Relaxed point defects in Bi2TeO6 (Cmce)

Each is one defect in a periodic cell, named by the atoms that it adds and removes. Nearby atoms may have rearranged, and its site needn't be the most stable one. Unless it was free, the lattice is the bulk crystal's, which may come from another functional.

Ge in place of one Te atom (Bi16GeO48Te7, charge -2), loosely relaxed in r2SCAN:
72
Lattice="2.6933 -8.3323 5.3858 2.6933 -8.3323 -5.3858 8.0799 8.3323 0" pbc="T T T"
Bi 5.607 -5.454 -5.321
O 9.102 -0.454 -4.238
O 4.165 -4.212 -4.068
O 6.857 -4.177 -4.007
O 3.742 -8.764 -3.811
O 5.217 -6.515 -3.096
Bi 2.872 -5.557 -2.865
Bi 8.266 -5.446 -2.769
Te 5.27 -8.363 -2.738
Te 8.021 -0.029 -2.736
Bi 5.571 -2.902 -2.613
Bi 10.971 -2.894 -2.638
O 5.36 -10.188 -2.296
O 7.955 -1.846 -2.275
O 6.832 -7.919 -1.58
O 4.185 0.408 -1.569
O 9.562 0.396 -1.572
O 4.154 -4.164 -1.36
O 9.542 -4.151 -1.391
O 6.854 4.186 -1.366
O 4.17 -12.513 -1.331
O 1.451 -4.158 -1.319
O 6.846 -4.171 -1.315
O 4.174 -7.937 -1.112
O 9.523 -7.933 -1.11
O 6.876 0.43 -1.135
O 7.972 -10.166 -0.374
O 5.352 -1.831 -0.383
O 10.721 -1.835 -0.379
O 7.927 6.546 -0.43
Bi 5.559 -11.237 -0.061
Bi 2.858 -2.914 -0.077
Bi 8.284 -2.922 -0.058
Bi 5.68 5.568 -0.083
Te 7.956 -8.333 0.004
Ge 13.385 -8.339 0
Te 5.339 -0.002 0.002
Te 10.695 -0.001 0.001
Bi 11.056 -5.573 0.098
Bi 5.543 -5.468 0.067
Bi 8.252 2.862 0.067
O 5.164 -14.893 0.435
O 2.54 -6.501 0.389
O 7.883 -6.504 0.392
O 5.257 1.832 0.385
O 6.382 -8.726 1.135
O 3.746 -0.39 1.098
O 9.095 -0.367 1.087
O 4.152 -4.2 1.346
O 9.548 -4.209 1.33
O 6.866 4.173 1.315
O 4.17 -12.542 1.364
O 1.468 -4.21 1.367
O 6.839 -4.191 1.357
O 3.702 -8.705 1.591
O 9.07 -8.715 1.589
O 6.431 -0.394 1.59
O 5.241 -6.49 2.296
O 10.625 -6.515 2.295
O 7.865 1.849 2.267
Bi 8.26 -5.448 2.613
Bi 2.881 -5.512 2.651
Te 8.031 0.032 2.716
Te 5.269 -8.315 2.756
Bi 5.568 -2.901 2.772
Bi 10.961 -2.838 2.826
O 5.299 -10.162 3.095
O 8.03 -1.817 3.071
O 9.507 0.484 3.814
O 4.159 -4.174 4.03
O 6.861 -4.139 4.048
O 4.139 -7.879 4.244

Ge in place of one Te atom (Bi16GeO48Te7), loosely relaxed in r2SCAN:
72
Lattice="2.6933 -8.3323 5.3858 2.6933 -8.3323 -5.3858 8.0799 8.3323 0" pbc="T T T"
Bi 5.489 -5.489 -5.322
Ge 2.809 -8.15 -5.089
O 9.253 -0.385 -4.168
O 4.134 -4.185 -4.025
O 6.822 -4.173 -4.028
O 3.831 -8.941 -3.831
O 5.141 -6.567 -3.093
O 7.946 1.817 -3.061
Bi 8.221 -5.439 -2.772
Te 5.353 -8.385 -2.683
Bi 2.837 -5.461 -2.749
Te 8.079 -0.031 -2.706
Bi 5.539 -2.885 -2.604
Bi 10.895 -2.919 -2.552
O 5.487 -10.21 -2.305
O 8.035 -1.858 -2.281
O 6.887 -7.888 -1.566
O 4.244 0.399 -1.636
O 9.62 0.381 -1.567
O 4.133 -12.512 -1.292
O 6.822 -4.198 -1.345
O 9.507 -4.201 -1.347
O 1.387 -4.074 -1.274
O 4.136 -4.149 -1.34
O 6.814 4.251 -1.333
O 4.211 -8.04 -1.092
O 9.587 -7.977 -1.098
O 6.913 0.399 -1.113
O 8.007 -10.182 -0.373
O 5.359 -1.823 -0.36
O 10.726 -1.875 -0.301
Bi 5.557 -11.216 -0.069
Bi 8.214 -2.921 -0.069
Te 8.006 -8.351 0.034
Bi 2.895 -2.891 -0.04
Te 5.322 0.028 -0.047
Te 10.698 -0.023 0.018
Bi 5.536 -5.515 0.089
Bi 10.973 -5.533 0.101
Bi 8.22 2.924 0.067
O 5.24 1.864 0.326
O 5.24 -14.745 0.45
O 2.567 -6.518 0.386
O 7.946 -6.519 0.421
O 9.033 -0.406 1.032
O 6.411 -8.737 1.141
O 3.741 -0.35 1.079
O 4.129 -4.224 1.34
O 9.537 -4.21 1.341
O 6.825 4.193 1.334
O 4.122 -12.508 1.395
O 1.433 -4.178 1.394
O 6.821 -4.225 1.364
O 9.171 -8.772 1.56
O 3.684 -8.714 1.639
O 6.337 -0.306 1.6
O 5.238 -6.487 2.302
O 8.024 1.806 2.382
Bi 2.827 -5.493 2.634
Bi 8.242 -5.473 2.643
Te 7.929 -0.047 2.628
Bi 10.913 -2.901 2.665
Te 5.271 -8.305 2.776
Bi 5.503 -2.912 2.75
O 7.925 -1.882 2.986
O 5.286 -10.144 3.131
O 9.616 0.237 3.666
O 4.125 -4.189 4.037
O 6.798 -4.168 4.056
O 4.262 -7.817 4.361
O 10.149 -0.931 4.37
Bi 8.116 -2.872 5.297

Ge in place of one Te atom (Bi16GeO48Te7, charge -1, atomic moments summing to 0.9 μB), loosely relaxed in r2SCAN:
72
Lattice="2.6933 -8.3323 5.3858 2.6933 -8.3323 -5.3858 8.0799 8.3323 0" pbc="T T T"
O 9.112 -0.43 -4.25
O 4.165 -4.202 -4.068
O 6.856 -4.168 -4.012
O 3.744 -8.773 -3.825
O 5.195 -6.516 -3.108
Bi 2.88 -5.527 -2.842
Bi 8.269 -5.444 -2.769
Te 5.271 -8.362 -2.735
Te 8.021 -0.019 -2.734
Bi 5.574 -2.893 -2.617
Bi 10.972 -2.893 -2.621
O 5.352 -10.186 -2.293
O 7.982 -1.841 -2.286
O 6.827 -7.903 -1.58
O 4.18 0.426 -1.566
O 9.562 0.414 -1.575
O 4.151 -4.163 -1.367
O 9.544 -4.159 -1.375
O 6.857 4.194 -1.36
O 4.174 -12.515 -1.319
O 1.457 -4.159 -1.32
O 6.847 -4.166 -1.324
O 4.168 -7.93 -1.116
O 9.52 -7.9 -1.111
O 6.877 0.431 -1.136
O 7.977 -10.156 -0.386
O 5.352 -1.824 -0.392
O 10.712 -1.832 -0.383
O 7.94 6.556 -0.446
Bi 5.569 -11.221 -0.069
Bi 2.866 -2.904 -0.066
Bi 8.279 -2.908 -0.063
Bi 5.654 5.559 -0.081
Te 7.959 -8.326 0.005
Ge 13.398 -8.329 0.001
Te 5.338 0.004 0.002
Te 10.692 0.002 0.002
Bi 5.557 -5.473 0.072
Bi 11.04 -5.548 0.099
Bi 2.914 2.882 0.058
Bi 8.251 2.861 0.078
O 2.536 -6.499 0.397
O 7.878 -6.499 0.407
O 5.255 1.837 0.389
O 5.167 -14.889 0.454
O 6.388 -8.73 1.137
O 3.748 -0.397 1.103
O 9.099 -0.376 1.099
O 4.159 -4.192 1.338
O 9.559 -4.184 1.343
O 6.865 4.186 1.318
O 4.168 -12.521 1.377
O 1.47 -4.197 1.365
O 6.848 -4.183 1.358
O 3.703 -8.715 1.593
O 9.079 -8.722 1.584
O 6.434 -0.39 1.589
O 5.234 -6.486 2.287
O 10.621 -6.508 2.285
O 7.879 1.858 2.271
Bi 2.883 -5.504 2.639
Bi 8.258 -5.442 2.62
Te 8.028 0.039 2.718
Te 5.272 -8.309 2.752
Bi 5.565 -2.888 2.765
Bi 10.965 -2.846 2.82
O 5.294 -10.153 3.109
O 8.029 -1.805 3.092
O 9.511 0.488 3.827
O 4.165 -4.169 4.028
O 6.867 -4.133 4.046
O 4.135 -7.862 4.246
